Relaxed structures from a DFT study of an O vacancy holding one H in amorphous In-Ga-Zn oxide (In:Ga:Zn = 1:3:6)

They can include metastable forms and reference structures, such as a clean host or a free molecule. Learned potentials proposed many of the starting structures, and made any amorphous part.

A periodic cell (Ga21HIn7O83Zn42, charge +1), relaxed in r2SCAN:
154
Lattice="12.5908 0 0 0 12.5908 0 0 0 12.5908" pbc="T T T"
O 7.629 7.337 0.18
O 2.691 7.513 0.153
Zn 1.46 0.437 0.373
Ga 1.242 6.461 0.436
O 11.144 4.208 0.622
O 10.689 9.235 0.67
Zn 0.278 3.356 1
Ga 9.559 0.774 1.109
Zn 10.728 7.282 1.06
Ga 11.758 10.702 1.135
O 7.748 0.344 1.214
O 1.573 4.898 1.344
Zn 8.955 10.179 1.307
Zn 4.696 10.97 1.422
O 10.27 11.732 1.408
Ga 6.512 3.305 1.543
O 8.312 4.019 1.502
O 5.418 9.089 1.504
O 3.85 2.207 1.609
O 5.776 4.983 1.761
In 7.595 6.092 1.775
O 0.011 7.028 1.779
O 2.897 10.275 1.758
In 3.493 8.335 1.86
Zn 2.902 3.736 2.077
O 1.703 0.21 2.385
Zn 10.092 3.777 2.409
O 9.521 6.607 2.36
O 10.023 1.79 2.602
O 0.084 10.285 2.671
Zn 6.731 0.491 2.874
O 0.969 3.042 2.911
O 5.002 12.167 2.893
Zn 3.549 0.953 3.005
Zn 0.273 5.221 2.966
O 8.069 10.085 3.027
Ga 1.769 10.986 3.006
O 6.504 2.392 3.115
O 3.58 6.87 3.245
Zn 6.497 8.919 3.208
Zn 12.514 8.428 3.278
Zn 4.969 5.583 3.401
Zn 0.594 1.308 3.536
O 6.796 6.96 3.578
O 11.162 4.667 3.702
O 3.661 4.036 3.902
Ga 10.198 6.213 4.01
Ga 10.107 1.105 4.285
O 1.556 8.545 4.342
O 11.133 7.707 4.5
Ga 2.409 6.986 4.621
Ga 8.319 10.986 4.593
In 5.308 2.923 4.703
Zn 1.933 3.703 4.697
O 1.159 5.585 4.746
O 5.394 9.534 4.661
O 2.547 11.188 4.662
O 7.291 12.555 4.701
O 11.874 0.968 4.825
O 4.08 1.2 4.941
In 4.676 11.476 4.864
O 9.917 11.922 4.923
O 5.77 4.994 5.242
O 8.973 5.424 5.17
Ga 7.261 6.115 5.17
O 9.224 2.146 5.549
Zn 1.679 9.883 5.829
O 12.336 10.305 5.883
O 7.944 9.954 6.048
Ga 7.761 1.117 6.126
O 1.319 2.628 6.082
Ga 11.374 11.831 6.146
Zn 9.848 3.96 6.276
Zn 6.218 8.898 6.271
O 6.39 2.322 6.422
Zn 12.043 2.282 6.35
O 2.985 6.638 6.357
In 11.306 8.564 6.365
Zn 4.455 5.234 6.647
Zn 0.934 6.009 6.685
O 7.15 7.139 6.67
O 5.049 11.816 6.881
In 4.085 1.212 7.104
O 12.039 0.497 7.371
O 3.811 3.443 7.385
O 0.021 7.474 7.449
O 9.656 8.29 7.622
O 2.321 9.293 7.604
Ga 8.816 9.984 7.64
O 8.067 0.24 7.715
O 4.943 8.857 7.741
O 10.405 10.956 7.683
Zn 1.903 3.243 7.806
O 2.606 12.473 7.811
Ga 8.508 6.856 7.905
Ga 3.502 7.687 7.875
O 9.267 5.136 7.96
Zn 3.659 10.735 7.976
Zn 11.807 3.868 8.233
Zn 6.443 2.848 8.313
O 0.909 4.924 8.335
Ga 0.998 0.356 8.421
O 4.51 6.116 8.382
H 11.096 0.923 8.714
In 6.316 12.163 8.672
Zn 0.896 8.495 8.817
O 5.259 1.397 8.869
O 7.517 10.161 8.926
O 1.005 2.062 9.128
Zn 4.188 4.217 9.235
Ga 11.135 11.365 9.344
O 8.137 2.706 9.363
Zn 5.821 9.24 9.434
Zn 8.764 0.926 9.492
Ga 9.225 4.168 9.519
O 2.418 7.294 9.505
O 10.714 0.681 9.605
O 6.04 4.369 9.608
Zn 5.945 6.422 9.631
O 7.739 7.111 9.551
O 4.869 10.992 9.579
O 0.361 11.59 9.563
Ga 1.69 5.608 9.931
O 11.013 3.797 10.051
O 2.714 4.139 10.404
O 0.142 8.996 10.493
O 10.232 10.35 10.517
Zn 8.37 10.527 10.643
O 7.576 12.436 10.596
Zn 1.961 2.37 10.819
O 5.264 8.04 10.843
Zn 6.893 3.431 11.016
Ga 0.978 10.527 11.031
Zn 3.847 11.773 10.99
Zn 11.451 1.983 11.097
Zn 3.298 8.316 11.058
O 2.738 10.182 11.078
O 8.527 4.677 11.168
Zn 8.551 6.696 11.252
Zn 11.004 8.72 11.268
O 0.598 5.908 11.377
Zn 11.395 5.216 11.493
O 2.908 0.817 11.609
O 10.447 6.911 11.682
O 9.825 1.712 12.154
O 0.482 2.046 12.18
Ga 6.986 12.155 12.327
Zn 6.321 8.657 12.409
O 7.578 10.322 12.413
O 6.184 2.527 12.485
Zn 9.376 3.555 12.508
O 0.342 11.439 12.505
O 5.166 12.132 12.512
Zn 4.511 1.497 12.568

A periodic cell (Ga21HIn7O83Zn42, charge +1), relaxed in HSE06:
154
Lattice="12.5908 0 0 0 12.5908 0 0 0 12.5908" pbc="T T T"
O 7.605 7.299 0.171
O 2.695 7.507 0.163
Zn 1.469 0.437 0.37
Ga 1.245 6.458 0.443
O 11.144 4.207 0.618
O 10.7 9.241 0.672
Zn 0.285 3.364 0.985
Ga 9.556 0.772 1.116
Zn 10.728 7.287 1.056
Ga 11.765 10.703 1.135
O 7.75 0.328 1.211
O 1.573 4.897 1.343
Zn 8.964 10.196 1.312
Zn 4.703 10.966 1.443
O 10.284 11.738 1.399
Ga 6.517 3.32 1.544
O 8.312 4.026 1.513
O 5.427 9.085 1.506
O 3.802 2.187 1.601
O 5.783 4.992 1.769
In 7.595 6.093 1.781
O 0.013 7.028 1.775
In 3.518 8.323 1.845
O 2.913 10.252 1.786
Zn 2.902 3.736 2.09
O 1.704 0.197 2.391
Zn 10.097 3.761 2.411
O 9.512 6.619 2.353
O 10.011 1.776 2.614
O 0.09 10.282 2.667
Zn 6.732 0.498 2.879
O 0.962 3.048 2.911
O 5.006 12.159 2.918
Zn 3.556 0.947 3.013
Zn 0.271 5.221 2.971
O 8.087 10.086 3.037
Ga 1.771 10.978 3.005
O 6.468 2.395 3.101
Zn 6.511 8.921 3.215
O 3.588 6.894 3.254
Zn 12.511 8.426 3.279
Zn 4.968 5.591 3.405
Zn 0.593 1.308 3.523
O 6.808 6.959 3.578
O 11.152 4.682 3.693
O 3.668 4.036 3.906
Ga 10.185 6.218 3.996
Ga 10.116 1.092 4.295
O 1.531 8.529 4.366
O 11.115 7.708 4.495
Ga 2.41 6.989 4.621
Ga 8.333 10.989 4.599
In 5.31 2.929 4.705
Zn 1.929 3.705 4.694
O 1.169 5.588 4.742
O 5.406 9.538 4.663
O 2.542 11.169 4.662
O 7.342 12.576 4.687
O 11.88 0.967 4.814
O 4.084 1.216 4.95
In 4.651 11.451 4.865
O 9.937 11.911 4.929
O 5.766 5.001 5.24
O 8.967 5.43 5.159
Ga 7.257 6.116 5.17
O 9.247 2.139 5.556
Zn 1.655 9.875 5.834
O 12.311 10.281 5.92
Ga 7.769 1.132 6.118
O 1.326 2.637 6.088
O 7.949 9.968 6.054
Ga 11.36 11.811 6.172
Zn 12.057 2.261 6.342
Zn 9.836 3.969 6.264
Zn 6.225 8.903 6.275
O 6.423 2.357 6.397
O 2.983 6.642 6.356
In 11.3 8.532 6.357
Zn 4.444 5.23 6.647
Zn 0.946 6.011 6.689
O 7.165 7.141 6.663
O 5.038 11.816 6.861
In 4.067 1.203 7.091
O 12.039 0.483 7.371
O 3.81 3.437 7.387
O 0.008 7.465 7.449
O 9.655 8.292 7.609
O 2.325 9.286 7.605
Ga 8.817 9.982 7.643
O 8.044 0.253 7.708
O 4.941 8.854 7.739
O 10.385 10.974 7.705
Zn 1.897 3.244 7.814
O 2.595 12.473 7.79
Ga 8.51 6.858 7.906
Ga 3.504 7.687 7.873
O 9.268 5.142 7.968
Zn 3.652 10.738 7.974
Zn 11.792 3.911 8.232
Zn 6.44 2.847 8.299
O 0.914 4.928 8.343
Ga 0.995 0.351 8.418
O 4.51 6.121 8.377
In 6.306 12.165 8.649
H 11.091 0.927 8.72
O 5.257 1.389 8.823
Zn 0.899 8.482 8.812
O 7.517 10.165 8.921
O 1.024 2.045 9.128
Zn 4.182 4.224 9.227
O 8.132 2.709 9.359
Zn 5.81 9.257 9.427
Ga 11.133 11.374 9.354
Zn 8.751 0.927 9.477
Ga 9.218 4.164 9.519
O 7.741 7.101 9.547
O 2.42 7.286 9.505
O 10.706 0.686 9.603
O 6.029 4.365 9.604
Zn 5.942 6.422 9.633
O 4.868 11.01 9.566
O 0.355 11.598 9.57
Ga 1.693 5.605 9.938
O 11.003 3.807 10.055
O 2.713 4.139 10.403
O 0.142 9.006 10.482
O 10.232 10.355 10.516
Zn 8.371 10.543 10.633
O 7.566 12.437 10.593
Zn 1.965 2.36 10.818
O 5.266 8.055 10.838
Zn 6.885 3.437 11.012
Ga 0.98 10.527 11.027
Zn 3.855 11.763 11.003
Zn 11.442 1.988 11.106
Zn 3.296 8.31 11.059
O 2.736 10.18 11.075
O 8.525 4.666 11.166
Zn 8.552 6.683 11.251
Zn 11.012 8.73 11.27
O 0.606 5.911 11.383
Zn 11.398 5.227 11.491
O 2.92 0.814 11.61
O 10.445 6.919 11.678
O 9.827 1.718 12.174
O 0.483 2.042 12.179
Ga 6.99 12.144 12.325
Zn 6.331 8.649 12.412
O 7.587 10.32 12.408
O 6.179 2.547 12.493
Zn 9.376 3.563 12.516
O 0.357 11.427 12.509
O 5.174 12.123 12.524
Zn 4.518 1.494 12.582

A periodic cell (Ga21HIn7O83Zn42, charge +1), relaxed in r2SCAN:
154
Lattice="12.5908 0 0 0 12.5908 0 0 0 12.5908" pbc="T T T"
O 7.605 7.271 0.112
O 2.738 7.488 0.159
Zn 1.484 0.377 0.3
Ga 1.246 6.498 0.464
O 11.164 4.281 0.716
O 10.687 9.265 0.696
Zn 0.271 3.379 0.957
Ga 9.565 0.795 1.136
Zn 10.695 7.306 1.12
O 7.762 0.316 1.229
Ga 11.771 10.709 1.151
Zn 8.98 10.227 1.33
O 1.559 4.921 1.365
Ga 6.516 3.294 1.526
O 8.301 4.048 1.478
O 5.475 9.118 1.479
Zn 4.731 10.986 1.453
O 10.315 11.772 1.475
O 3.935 2.251 1.616
O 5.75 4.957 1.762
In 7.556 6.1 1.758
O 0.012 7.09 1.784
In 3.587 8.302 1.839
O 2.963 10.231 1.793
Zn 2.869 3.71 2.066
O 1.854 0.143 2.284
Zn 10.06 3.754 2.409
O 9.438 6.711 2.4
O 9.929 1.794 2.671
O 0.106 10.309 2.689
Zn 6.801 0.505 2.904
O 1.004 3.019 2.892
Zn 0.179 5.314 2.898
O 5.059 12.18 2.94
Zn 3.645 0.977 2.989
Ga 1.818 10.94 3.013
O 6.529 2.407 3.128
O 8.09 10.141 3.054
Zn 0.638 1.222 3.237
Zn 6.515 8.984 3.2
O 3.584 6.878 3.26
Zn 12.504 8.453 3.314
Zn 4.851 5.485 3.355
O 6.683 7.031 3.498
O 11.122 4.685 3.68
O 3.607 3.936 3.947
Ga 10.118 6.183 4.002
Ga 10.248 1.06 4.289
O 1.582 8.621 4.325
O 11.124 7.641 4.505
O 12.043 0.921 4.611
Zn 1.802 3.77 4.618
O 1.13 5.691 4.61
Ga 2.396 7.047 4.611
Ga 8.369 10.996 4.634
O 7.4 0.02 4.734
In 5.377 2.933 4.749
O 5.405 9.555 4.675
O 2.547 11.24 4.683
In 4.676 11.48 4.894
O 4.165 1.226 5.019
O 8.732 5.41 4.994
O 9.996 11.9 4.976
Ga 7.086 6.234 5.092
O 5.659 5.028 5.225
O 9.524 2.06 5.7
Zn 1.694 9.916 5.844
O 12.327 10.141 5.931
Zn 8.803 3.842 6.13
O 7.966 9.96 6.078
Ga 7.953 1.089 6.164
Zn 12.366 1.957 6.198
O 0.803 3.484 6.24
O 6.951 2.699 6.309
O 2.924 6.596 6.35
Zn 6.217 8.944 6.299
Ga 11.342 11.633 6.263
In 11.307 8.417 6.383
Zn 4.319 5.142 6.632
Zn 0.981 5.732 6.602
O 7.102 7.154 6.651
O 5.062 11.798 6.905
O 12.211 0.362 7.209
In 3.977 1.147 7.165
O 3.599 3.353 7.36
O 12.582 7.256 7.495
O 9.624 8.167 7.571
O 2.298 9.218 7.591
O 8.102 0.231 7.749
Ga 8.835 9.882 7.681
O 10.402 10.879 7.746
O 9.062 4.929 7.809
O 4.914 8.842 7.754
O 2.57 12.343 7.78
Ga 8.453 6.733 7.87
Ga 3.513 7.616 7.879
Zn 1.664 3.302 7.996
Zn 3.69 10.659 7.993
Zn 6.633 2.873 8.269
O 4.485 6.027 8.359
Ga 0.976 0.214 8.492
O 0.938 5.071 8.532
O 5.359 1.467 8.693
In 6.355 12.165 8.684
Zn 11.82 5.92 8.789
Zn 0.95 8.469 8.825
O 7.523 10.129 8.934
O 1.145 1.897 9.165
Zn 4.234 4.005 9.171
O 8.233 2.658 9.39
Zn 5.846 9.214 9.438
Ga 11.086 11.414 9.435
Zn 8.921 0.892 9.524
Ga 9.39 4.101 9.484
H 10.504 6.292 9.459
O 7.716 7.049 9.51
O 0.361 11.4 9.525
O 6.051 4.299 9.585
Zn 5.929 6.335 9.621
O 2.502 7.314 9.555
O 4.895 10.998 9.585
O 10.742 0.553 9.817
Ga 1.885 5.616 10.071
O 11.056 3.739 10.2
O 2.812 4.072 10.435
O 10.215 10.179 10.442
O 0.185 8.848 10.536
O 7.571 12.43 10.587
Zn 8.394 10.532 10.655
O 5.299 8.017 10.836
Zn 1.963 2.353 10.872
Zn 11.449 1.907 11.024
Zn 6.996 3.396 10.991
Ga 0.973 10.422 11.036
Zn 3.874 11.736 11.026
O 8.559 4.669 11.096
Zn 3.364 8.329 11.087
O 2.751 10.166 11.089
Zn 8.591 6.656 11.205
Zn 11.009 8.652 11.29
O 0.651 5.899 11.408
Zn 11.415 5.191 11.514
O 2.961 0.8 11.607
O 10.454 6.882 11.806
O 0.499 2.013 12.209
O 9.863 1.776 12.252
Ga 7.004 12.16 12.326
Zn 6.379 8.662 12.387
O 7.61 10.33 12.429
O 6.217 2.517 12.461
Zn 9.431 3.619 12.48
O 0.356 11.383 12.486
O 5.185 12.13 12.536
Zn 4.54 1.509 12.559

A periodic cell (Ga21HIn7O83Zn42, charge +1), relaxed in HSE06:
154
Lattice="12.5908 0 0 0 12.5908 0 0 0 12.5908" pbc="T T T"
O 7.577 7.234 0.109
O 2.736 7.493 0.17
Zn 1.489 0.378 0.294
Ga 1.249 6.496 0.466
O 11.164 4.274 0.714
O 10.698 9.269 0.703
Zn 0.284 3.391 0.934
Ga 9.556 0.79 1.145
Zn 10.693 7.311 1.116
Ga 11.778 10.71 1.149
O 7.761 0.294 1.228
Zn 8.989 10.239 1.335
O 1.567 4.919 1.352
Ga 6.519 3.304 1.528
O 8.299 4.051 1.489
O 5.479 9.111 1.488
Zn 4.74 10.982 1.474
O 10.327 11.776 1.466
O 3.912 2.238 1.618
O 5.754 4.961 1.774
In 7.556 6.093 1.761
O 0.013 7.085 1.779
In 3.6 8.299 1.831
O 2.977 10.218 1.819
Zn 2.879 3.715 2.08
O 1.85 0.14 2.289
Zn 10.067 3.736 2.41
O 9.431 6.708 2.391
O 9.905 1.779 2.685
O 0.113 10.307 2.683
Zn 6.803 0.508 2.912
O 1.012 3.033 2.888
Zn 0.183 5.309 2.895
Zn 3.654 0.972 2.998
Ga 1.818 10.944 3.007
O 5.064 12.171 2.967
O 6.505 2.406 3.12
O 8.112 10.131 3.068
Zn 0.637 1.239 3.223
Zn 6.53 8.977 3.209
O 3.592 6.905 3.269
Zn 12.504 8.449 3.305
Zn 4.86 5.507 3.367
O 6.697 7.019 3.503
O 11.117 4.693 3.671
O 3.618 3.95 3.955
Ga 10.111 6.181 3.988
Ga 10.245 1.048 4.296
O 1.557 8.602 4.347
O 11.107 7.641 4.495
O 12.038 0.959 4.591
Zn 1.803 3.769 4.619
O 1.139 5.687 4.604
Ga 2.395 7.044 4.611
Ga 8.391 10.995 4.64
O 7.465 0.037 4.72
In 5.382 2.941 4.743
O 5.424 9.556 4.681
O 2.545 11.22 4.68
In 4.654 11.451 4.894
O 4.173 1.247 5.027
O 8.74 5.407 4.992
O 10.025 11.887 4.981
Ga 7.096 6.225 5.096
O 5.668 5.024 5.231
O 9.545 2.055 5.715
Zn 1.668 9.905 5.843
O 12.303 10.124 5.979
Zn 8.815 3.843 6.134
O 7.981 9.972 6.086
Ga 7.962 1.1 6.164
Zn 12.326 1.971 6.19
O 0.801 3.479 6.242
O 6.962 2.704 6.297
O 2.92 6.596 6.347
Zn 6.231 8.944 6.305
Ga 11.33 11.621 6.297
In 11.297 8.391 6.366
Zn 4.312 5.139 6.628
Zn 0.983 5.725 6.598
O 7.128 7.155 6.643
O 5.056 11.795 6.884
O 12.217 0.361 7.196
In 3.98 1.144 7.153
O 3.602 3.35 7.362
O 12.566 7.244 7.482
O 9.632 8.173 7.566
O 2.304 9.215 7.588
O 8.082 0.243 7.746
O 4.913 8.835 7.749
Ga 8.84 9.883 7.689
O 9.084 4.935 7.812
O 10.382 10.905 7.776
O 2.57 12.354 7.761
Ga 8.464 6.735 7.872
Ga 3.513 7.615 7.875
Zn 1.664 3.306 7.993
Zn 3.686 10.665 7.987
Zn 6.629 2.866 8.265
O 4.488 6.034 8.351
Ga 0.978 0.218 8.475
O 0.925 5.071 8.532
O 5.362 1.452 8.662
In 6.35 12.165 8.669
Zn 11.796 5.908 8.76
Zn 0.952 8.456 8.812
O 7.525 10.126 8.933
O 1.158 1.891 9.15
Zn 4.219 4.03 9.168
O 8.229 2.666 9.384
Zn 5.832 9.23 9.43
Zn 8.904 0.896 9.521
Ga 9.384 4.103 9.49
H 10.489 6.277 9.475
O 7.72 7.034 9.505
O 2.499 7.301 9.548
O 0.357 11.428 9.533
Ga 11.086 11.432 9.455
O 6.038 4.295 9.578
Zn 5.928 6.337 9.619
O 4.894 11.015 9.571
O 10.727 0.566 9.821
Ga 1.864 5.613 10.068
O 11.045 3.749 10.209
O 2.797 4.078 10.429
O 0.184 8.867 10.514
O 10.22 10.2 10.46
Zn 8.395 10.54 10.649
O 7.558 12.424 10.587
O 5.297 8.032 10.832
Zn 1.964 2.339 10.86
Zn 11.433 1.915 11.035
Zn 6.981 3.407 10.985
Ga 0.976 10.429 11.024
Zn 3.881 11.728 11.034
O 8.555 4.659 11.101
Zn 3.356 8.32 11.084
O 2.749 10.164 11.079
Zn 8.586 6.644 11.209
Zn 11.019 8.665 11.29
O 0.649 5.911 11.412
Zn 11.41 5.205 11.519
O 2.972 0.8 11.607
O 10.446 6.897 11.803
O 0.502 2.01 12.204
O 9.858 1.776 12.272
Ga 7.004 12.143 12.325
Zn 6.382 8.65 12.395
O 7.616 10.322 12.426
O 6.214 2.533 12.469
Zn 9.428 3.62 12.489
O 0.369 11.371 12.488
O 5.189 12.119 12.546
Zn 4.546 1.505 12.573

A periodic cell (Ga21HIn7O83Zn42, charge +1), relaxed in r2SCAN:
154
Lattice="12.5908 0 0 0 12.5908 0 0 0 12.5908" pbc="T T T"
O 7.616 7.349 0.145
O 2.716 7.518 0.185
Zn 1.512 0.444 0.35
Ga 1.243 6.503 0.466
O 11.151 4.301 0.7
O 10.673 9.316 0.662
Zn 0.248 3.387 0.991
Zn 10.708 7.364 1.077
O 7.742 0.351 1.25
Ga 9.541 0.823 1.188
Ga 11.767 10.75 1.153
Zn 8.961 10.252 1.325
O 1.539 4.937 1.406
Zn 4.693 10.993 1.43
Ga 6.536 3.319 1.529
O 8.322 4.064 1.492
O 5.42 9.123 1.488
O 10.298 11.799 1.488
O 3.904 2.259 1.59
O 5.782 4.99 1.725
In 7.59 6.128 1.755
O 0 7.096 1.796
O 2.924 10.257 1.781
In 3.521 8.325 1.899
Zn 2.877 3.735 2.048
O 1.858 0.191 2.325
Zn 10.079 3.813 2.425
O 9.488 6.717 2.386
O 9.987 1.837 2.696
O 0.104 10.32 2.681
Zn 6.763 0.528 2.919
O 0.955 2.99 2.883
O 5.047 12.176 2.917
Zn 3.663 1.009 2.995
Zn 0.205 5.332 2.95
O 8.054 10.164 3.038
Ga 1.803 10.988 3.012
O 6.533 2.437 3.128
O 3.526 6.811 3.232
Zn 6.492 8.997 3.183
Zn 4.887 5.508 3.321
Zn 0.648 1.219 3.392
Zn 12.478 8.49 3.363
O 6.706 7.048 3.484
O 11.14 4.728 3.705
O 3.653 3.955 3.901
Ga 10.146 6.237 4.026
Ga 10.327 1.041 4.279
O 1.598 8.532 4.306
Zn 1.855 3.685 4.587
Ga 2.382 6.949 4.628
O 11.117 7.693 4.571
Ga 8.334 11.014 4.623
O 12.072 0.685 4.714
O 5.369 9.535 4.658
O 2.553 11.211 4.683
O 7.345 0.037 4.752
In 5.408 2.986 4.767
O 1.134 5.539 4.786
In 4.677 11.471 4.872
O 9.948 11.901 4.922
O 4.263 1.233 4.978
O 8.762 5.431 5.01
Ga 7.121 6.266 5.082
O 5.686 5.073 5.205
O 9.575 2.016 5.748
Zn 1.729 9.836 5.824
O 12.386 10.179 5.767
H 0.743 1.868 5.902
O 1.53 2.429 6.009
Ga 11.516 11.742 6.004
O 7.911 10.003 6.077
Ga 7.927 1.095 6.164
Zn 8.857 3.911 6.223
O 7.029 2.761 6.313
Zn 6.179 8.976 6.303
O 2.941 6.662 6.378
In 11.274 8.568 6.451
Zn 4.404 5.282 6.637
O 7.062 7.186 6.638
Zn 0.89 6.021 6.728
O 5.014 11.795 6.891
In 3.975 1.167 7.086
Zn 11.021 2.028 7.2
O 12.072 0.369 7.29
O 3.809 3.442 7.312
O 12.583 7.468 7.528
O 9.577 8.233 7.608
O 2.303 9.293 7.628
O 10.473 10.839 7.59
Ga 8.828 9.972 7.659
O 8.128 0.253 7.755
Zn 1.916 3.247 7.757
O 4.919 8.879 7.78
O 9.018 5.063 7.888
Ga 8.391 6.842 7.889
Ga 3.486 7.699 7.907
O 2.564 12.468 7.869
Zn 3.643 10.728 8.022
Zn 6.569 2.927 8.266
O 0.964 4.894 8.352
O 4.486 6.113 8.387
Ga 0.932 0.351 8.455
O 5.368 1.466 8.62
Zn 12.018 3.607 8.574
In 6.346 12.178 8.651
Zn 0.882 8.506 8.874
O 7.513 10.197 8.927
O 1.034 2.088 9.107
Zn 4.205 4.176 9.192
Ga 11.088 11.506 9.252
O 8.176 2.707 9.411
Ga 9.297 4.161 9.495
O 7.678 7.146 9.545
O 2.425 7.309 9.535
Zn 5.835 9.268 9.458
Zn 8.847 0.942 9.599
O 6.039 4.368 9.599
O 4.883 11.045 9.588
O 0.346 11.558 9.553
O 10.704 0.654 9.739
Zn 5.897 6.422 9.677
Ga 1.736 5.613 9.956
O 11.01 3.876 10.219
O 2.756 4.133 10.406
O 10.223 10.32 10.358
O 0.188 8.954 10.591
Zn 8.398 10.59 10.649
O 7.531 12.474 10.604
Zn 1.947 2.404 10.838
O 5.244 8.069 10.853
Zn 6.948 3.454 11.007
Ga 0.952 10.546 11.035
Zn 3.852 11.781 11.014
O 8.538 4.722 11.129
Zn 3.281 8.352 11.095
O 2.725 10.218 11.086
Zn 11.431 1.743 11.165
Zn 8.558 6.726 11.219
Zn 10.982 8.782 11.241
O 0.645 5.899 11.409
Zn 11.408 5.298 11.546
O 2.938 0.861 11.584
O 10.441 6.977 11.706
O 0.481 2.046 12.196
O 9.821 1.781 12.27
Ga 6.982 12.188 12.344
Zn 6.332 8.691 12.402
O 7.595 10.363 12.418
Zn 4.535 1.539 12.542
O 6.222 2.536 12.47
Zn 9.43 3.647 12.485
O 0.342 11.483 12.511
O 5.161 12.163 12.534

A periodic cell (Ga21HIn7O83Zn42, charge +1), relaxed in HSE06:
154
Lattice="12.5908 0 0 0 12.5908 0 0 0 12.5908" pbc="T T T"
O 7.59 7.314 0.14
O 2.717 7.513 0.188
Zn 1.524 0.441 0.358
Ga 1.248 6.496 0.468
O 11.156 4.302 0.693
O 10.685 9.318 0.668
Zn 0.255 3.39 0.978
Zn 10.709 7.364 1.074
O 7.743 0.336 1.25
Ga 9.535 0.818 1.198
Ga 11.774 10.749 1.153
Zn 8.971 10.26 1.329
O 1.543 4.932 1.398
Ga 6.548 3.332 1.529
O 8.327 4.068 1.499
O 5.426 9.12 1.49
Zn 4.699 10.992 1.451
O 10.308 11.8 1.473
O 3.856 2.23 1.589
O 5.79 4.993 1.738
In 7.592 6.124 1.759
O 0.004 7.089 1.79
O 2.936 10.242 1.81
In 3.539 8.32 1.876
Zn 2.884 3.737 2.056
O 1.843 0.18 2.344
Zn 10.091 3.797 2.422
O 9.48 6.719 2.377
O 9.987 1.822 2.706
O 0.107 10.315 2.678
Zn 6.757 0.531 2.924
O 0.949 2.998 2.886
O 5.043 12.17 2.944
Zn 3.658 1.001 3.012
Zn 0.208 5.326 2.951
O 8.069 10.156 3.047
Ga 1.801 10.981 3.016
O 6.509 2.437 3.116
O 3.537 6.845 3.239
Zn 6.503 8.991 3.188
Zn 4.894 5.533 3.33
Zn 0.636 1.227 3.397
Zn 12.477 8.482 3.353
O 6.716 7.037 3.487
O 11.134 4.737 3.696
O 3.663 3.97 3.897
Ga 10.135 6.236 4.011
Ga 10.325 1.032 4.289
O 1.567 8.517 4.335
Zn 1.862 3.689 4.583
Ga 2.384 6.953 4.625
O 11.098 7.692 4.558
Ga 8.342 11.014 4.625
O 7.382 0.048 4.74
O 12.066 0.695 4.726
O 5.386 9.537 4.66
O 2.55 11.191 4.686
In 5.411 2.996 4.755
O 1.145 5.543 4.78
In 4.657 11.444 4.873
O 9.959 11.891 4.92
O 4.268 1.259 4.987
O 8.763 5.43 5.006
Ga 7.124 6.257 5.085
O 5.687 5.071 5.211
O 9.572 2.014 5.744
Zn 1.699 9.83 5.831
O 12.357 10.17 5.806
H 0.751 1.869 5.888
O 1.523 2.441 6.005
Ga 11.495 11.736 6.031
O 7.919 10.015 6.081
Ga 7.925 1.107 6.158
Zn 8.865 3.915 6.223
O 7.026 2.766 6.302
Zn 6.192 8.977 6.307
O 2.942 6.666 6.373
In 11.27 8.535 6.43
Zn 4.389 5.271 6.639
O 7.084 7.189 6.628
Zn 0.903 6.025 6.731
O 5.008 11.795 6.872
In 3.98 1.164 7.076
Zn 11.05 2.039 7.171
O 12.075 0.367 7.294
O 3.797 3.438 7.323
O 12.575 7.465 7.518
O 9.583 8.244 7.594
O 2.309 9.291 7.629
O 10.451 10.876 7.61
O 8.101 0.27 7.75
Ga 8.833 9.98 7.66
Zn 1.902 3.235 7.765
O 4.919 8.875 7.773
O 2.561 12.482 7.849
O 9.024 5.071 7.888
Ga 8.403 6.849 7.886
Ga 3.489 7.699 7.901
Zn 3.637 10.738 8.014
Zn 6.566 2.92 8.262
O 0.972 4.898 8.353
O 4.488 6.119 8.382
Ga 0.934 0.351 8.451
O 5.367 1.456 8.596
Zn 11.996 3.654 8.569
In 6.339 12.18 8.639
Zn 0.886 8.495 8.865
O 7.513 10.202 8.921
O 1.042 2.076 9.111
Zn 4.196 4.186 9.189
Ga 11.088 11.508 9.267
O 8.172 2.713 9.405
Zn 5.821 9.287 9.447
Ga 9.281 4.169 9.496
O 7.689 7.131 9.538
O 2.428 7.301 9.529
Zn 8.836 0.946 9.585
O 6.028 4.364 9.593
O 4.879 11.063 9.573
O 0.346 11.57 9.56
Zn 5.901 6.424 9.669
O 10.689 0.641 9.766
Ga 1.737 5.61 9.958
O 10.992 3.919 10.206
O 2.751 4.133 10.407
O 10.223 10.315 10.357
O 0.191 8.967 10.577
Zn 8.401 10.601 10.638
O 7.526 12.472 10.605
Zn 1.95 2.39 10.835
O 5.248 8.084 10.846
Zn 6.933 3.462 11.004
Ga 0.958 10.549 11.031
Zn 3.86 11.774 11.023
O 8.528 4.711 11.133
Zn 3.28 8.346 11.09
O 2.726 10.216 11.087
Zn 11.43 1.705 11.192
Zn 8.556 6.713 11.223
Zn 10.994 8.788 11.244
O 0.652 5.907 11.409
Zn 11.413 5.314 11.538
O 2.948 0.856 11.588
O 10.435 6.985 11.704
O 0.485 2.034 12.201
O 9.828 1.784 12.296
Ga 6.987 12.173 12.343
Zn 6.339 8.683 12.404
O 7.606 10.359 12.413
O 6.214 2.554 12.48
Zn 9.437 3.652 12.486
O 0.354 11.472 12.514
O 5.17 12.151 12.545
Zn 4.543 1.531 12.56
